Relaxed structures from a DFT study of the reaction Si-Si + H2O → Si-OH + H-Si of one molecule with one Si-Si bond in hydrogenated amorphous silicon, with 10% H (modelled as H12Si108)

They can include metastable forms, forms that only their symmetry keeps from distorting, and reference structures, such as a clean host or a free molecule. Many lattices were held, and may come from another functional. Learned potentials proposed many of the starting structures, and made any amorphous part.

A cell of the film with the gas or its products, at a minimum along the reaction's path (14 H, 1 O and 108 Si atoms), relaxed in r2SCAN+rVV10:
123
Lattice="13.0923 -0.1068 0.4186 -0.1023 13.1515 -0.1951 0.4196 -0.1973 13.6696" pbc="T T T"
Si 6.483 7.106 0.137
H 3.547 3.31 0.3
Si 2.124 6.009 0.328
Si 9.226 2.645 0.404
H 6.957 0.488 0.498
Si 12.343 4.702 0.541
Si 4.602 8.524 0.631
Si 8.833 10.147 0.578
Si 5.006 10.84 0.635
Si 9.536 12.293 1.153
Si 11.43 2.687 1.283
Si 3.619 4.374 1.347
Si 5.924 5.072 1.343
Si 0.192 6.346 1.649
Si 3.146 11.785 1.677
Si 11.816 12.343 1.69
Si 13.027 10.257 1.842
Si 7.877 3.842 1.884
Si 6.864 10.596 1.863
Si 7.94 7.439 2.052
Si 9.405 5.648 2.235
Si 11.968 8.278 2.419
Si 9.712 8.954 2.352
Si 4.338 7.943 2.903
Si 8.102 12.155 2.95
Si 3.309 0.663 3.131
Si 1.52 10.791 3.086
Si 6.135 6.519 3.183
Si 2.837 3.069 3.291
Si 11.802 2.529 3.578
Si 5.842 9.52 3.725
Si 0.761 6.08 3.938
Si 12.195 0.209 4.011
Si 7.657 2.849 3.994
Si 1.244 12.953 3.961
Si 9.305 10.524 4.109
Si 0.604 3.679 4.197
Si 7.277 0.597 4.528
Si 10.156 6.303 4.607
Si 2.763 7.371 4.551
Si 12.074 7.628 4.642
Si 4.987 0.117 4.81
Si 9.841 2.89 4.822
Si 1.647 9.383 4.986
H 9.826 1.421 5.157
Si 7.696 9.229 5.193
Si 4.902 11.027 5.282
Si 10.645 12.077 5.266
Si 3.842 3.337 5.409
Si 6.349 6.103 5.467
Si 6.205 3.813 5.556
O 10.882 5.353 5.892
H 11.847 5.528 5.915
Si 8.432 7.18 5.963
Si 1.966 12.82 6.16
Si 8.765 0.067 6.323
Si 4.295 6.852 6.415
Si 2.885 10.7 6.397
Si 3.872 1.227 6.521
Si 12.713 8.844 6.529
Si 12.873 3.305 6.916
Si 6.405 10.2 6.861
Si 10.502 3.611 6.965
Si 3.107 4.888 7.034
Si 11.629 10.911 7.055
Si 6.949 3.218 7.698
Si 0.847 5.209 7.723
Si 7.905 11.687 7.724
Si 8.977 1.919 7.76
Si 13.211 12.466 7.904
Si 5.437 8.347 7.991
Si 9.208 7.925 8.181
Si 9.666 10.274 8.279
Si 13.013 1.562 8.45
Si 5.146 1.912 8.38
Si 12.993 7.256 8.365
Si 2.455 10.171 8.687
H 4.546 6.191 8.793
Si 3.592 3.546 8.909
H 7.498 12.502 8.897
Si 10.253 4.687 9.092
Si 7.223 7.256 9.273
H 5.332 12.019 9.323
H 5.456 0.938 9.456
Si 1.615 2.448 9.452
Si 6.795 4.923 9.482
Si 10.911 6.891 9.494
Si 1.058 11.871 9.475
Si 1.346 8.255 9.582
Si 4.298 9.285 9.754
Si 9.156 1.569 10.032
Si 0.718 4.515 10.109
Si 4.493 5.393 10.076
Si 11.496 1.561 10.218
H 3.681 0.331 10.422
H 7.119 10.739 10.39
Si 5.656 11.025 10.381
Si 10.011 10.761 10.533
Si 8.57 3.874 10.557
Si 2.228 0.575 10.66
Si 11.594 3.772 10.804
Si 3.333 7.415 10.787
Si 12.294 11.033 11.095
Si 9.287 12.913 11.338
Si 7.352 7.89 11.627
H 6.296 8.94 11.811
Si 13.085 8.948 11.828
Si 11.143 7.532 11.937
Si 11.723 0.02 12.024
Si 9.365 9.055 12.067
Si 1.522 4.502 12.339
H 2.17 3.157 12.403
Si 9.91 4.1 12.446
Si 4.924 11.839 12.401
H 5.353 0.13 12.818
Si 1.965 0.556 12.945
Si 3.131 7.841 13.074
Si 1.513 9.567 13.147
Si 2.703 11.591 13.131
Si 8.787 0.329 13.668
H 2.936 1.412 13.685
Si 10.887 5.798 13.677
Si 12.846 0.631 13.966

A cell of the film after the reaction (14 H, 1 O and 108 Si atoms), relaxed in r2SCAN+rVV10:
123
Lattice="13.0923 -0.1068 0.4186 -0.1023 13.1515 -0.1951 0.4196 -0.1973 13.6696" pbc="T T T"
H 3.558 3.278 0.281
Si 2.133 5.971 0.303
Si 9.227 2.627 0.395
H 6.95 0.463 0.472
Si 12.321 4.683 0.531
Si 8.85 10.12 0.528
Si 4.577 8.487 0.597
Si 4.997 10.8 0.606
Si 9.543 12.269 1.104
Si 11.411 2.67 1.307
Si 3.633 4.343 1.327
Si 5.947 5.034 1.323
Si 0.205 6.317 1.624
Si 3.143 11.755 1.655
Si 11.814 12.325 1.664
Si 13.014 10.228 1.826
Si 6.869 10.542 1.81
Si 7.934 3.857 1.887
Si 7.912 7.451 1.974
Si 9.459 5.742 2.114
Si 9.719 8.917 2.3
Si 11.969 8.237 2.403
Si 4.347 7.905 2.871
Si 8.111 12.094 2.895
Si 3.305 0.636 3.101
Si 6.156 6.492 3.147
Si 1.51 10.772 3.066
Si 2.815 3.038 3.263
Si 11.718 2.49 3.629
Si 5.853 9.484 3.688
Si 0.77 6.047 3.911
Si 1.234 12.94 3.936
Si 12.171 0.18 3.997
Si 7.657 2.751 3.969
Si 9.316 10.479 4.062
Si 0.575 3.651 4.191
H 9.583 4.635 4.355
Si 7.286 0.526 4.471
Si 2.776 7.334 4.517
Si 10.219 6.188 4.628
Si 12.102 7.578 4.62
Si 4.989 0.085 4.777
Si 9.781 3.164 4.833
Si 1.659 9.348 4.954
Si 7.71 9.187 5.151
Si 4.914 10.994 5.244
Si 10.64 12.046 5.224
Si 3.832 3.305 5.375
Si 6.381 6.06 5.427
Si 6.21 3.765 5.508
Si 8.463 7.144 5.911
O 10.965 5.379 6.018
Si 1.978 12.789 6.127
Si 8.778 0.05 6.26
H 11.831 5.752 6.271
Si 4.327 6.819 6.373
Si 2.898 10.669 6.362
Si 3.882 1.198 6.492
Si 12.728 8.818 6.497
Si 6.431 10.179 6.814
Si 12.9 3.278 6.913
Si 10.54 3.56 7.017
Si 3.127 4.863 7.01
Si 11.639 10.891 7.024
Si 0.136 12.543 7.46
Si 9 1.888 7.711
Si 6.968 3.184 7.655
Si 0.872 5.185 7.72
Si 7.929 11.678 7.678
Si 5.461 8.325 7.951
Si 9.219 7.903 8.131
Si 9.68 10.255 8.249
Si 5.165 1.883 8.347
Si 13.011 7.239 8.342
Si 13.053 1.532 8.434
Si 2.469 10.15 8.655
H 4.56 6.174 8.758
H 7.507 12.509 8.835
Si 3.617 3.522 8.882
Si 10.271 4.66 9.112
Si 7.242 7.231 9.232
H 5.339 12.003 9.293
H 5.467 0.909 9.426
Si 1.646 2.421 9.438
Si 6.818 4.894 9.44
Si 10.919 6.87 9.449
Si 1.075 11.848 9.451
Si 1.361 8.239 9.555
Si 4.314 9.259 9.714
Si 9.177 1.526 9.987
Si 4.516 5.374 10.041
Si 0.74 4.48 10.103
Si 11.518 1.528 10.187
Si 5.662 11.006 10.349
H 3.701 0.3 10.423
H 7.129 10.738 10.356
Si 8.575 3.825 10.534
Si 10.022 10.746 10.504
Si 2.247 0.547 10.647
Si 11.617 3.73 10.795
Si 3.347 7.393 10.756
Si 12.305 11.023 11.073
Si 9.299 12.895 11.318
Si 7.355 7.862 11.585
H 6.303 8.917 11.763
Si 13.089 8.933 11.794
Si 11.155 7.512 11.875
Si 11.735 0.008 12.013
Si 9.372 9.027 12.021
Si 1.512 4.454 12.341
H 2.155 3.106 12.405
Si 9.919 4.056 12.416
Si 4.918 11.805 12.374
H 5.348 0.094 12.797
Si 1.969 0.533 12.932
Si 3.11 7.809 13.042
Si 1.498 9.539 13.126
Si 2.696 11.561 13.11
Si 8.78 0.316 13.642
Si 10.889 5.794 13.586
H 2.954 1.375 13.669
Si 6.873 6.884 13.758
Si 12.852 0.631 13.963
